Relaxed crystal structures

ZnIn2S4 (P21/m), relaxed in r2SCAN:
{"group": "P2_1/m", "cell": {"a": 6.715, "b": 3.881, "c": 12.606, "beta": 90.06}, "sites": [["In", "2e", 0.2567, 0.25, 0.5025], ["In", "2e", 0.9101, 0.25, 0.8096], ["Zn", "2e", 0.5773, 0.25, 0.199], ["S", "2e", 0.5831, 0.25, 0.3879], ["S", "2e", 0.9171, 0.25, 0.6081], ["S", "2e", 0.8999, 0.25, 0.1262], ["S", "2e", 0.5653, 0.25, 0.8668]]}

HgIn2S4 (I-4), relaxed in r2SCAN:
{"group": "I-4", "cell": {"a": 5.729, "c": 11.179}, "sites": [["Hg", "2a", 0, 0, 0], ["In", "2b", 0, 0, 0.5], ["In", "2c", 0, 0.5, 0.25], ["S", "8g", 0.2686, 0.2456, 0.1347]]}

HgIn2S4 (I-4), relaxed in HSE06:
{"group": "I-4", "cell": {"a": 5.751, "c": 11.227}, "sites": [["Hg", "2a", 0, 0, 0], ["In", "2b", 0, 0, 0.5], ["In", "2c", 0, 0.5, 0.25], ["S", "8g", 0.2643, 0.2495, 0.1326]]}

ZnIn2SeS3 (P21/m), relaxed in r2SCAN:
{"group": "P2_1/m", "cell": {"a": 6.766, "b": 3.922, "c": 12.791, "beta": 90.09}, "sites": [["In", "2e", 0.2529, 0.25, 0.5018], ["In", "2e", 0.912, 0.25, 0.8063], ["Zn", "2e", 0.5765, 0.25, 0.1844], ["Se", "2e", 0.5829, 0.25, 0.3809], ["S", "2e", 0.9172, 0.25, 0.6076], ["S", "2e", 0.9055, 0.25, 0.1263], ["S", "2e", 0.5733, 0.25, 0.8722]]}
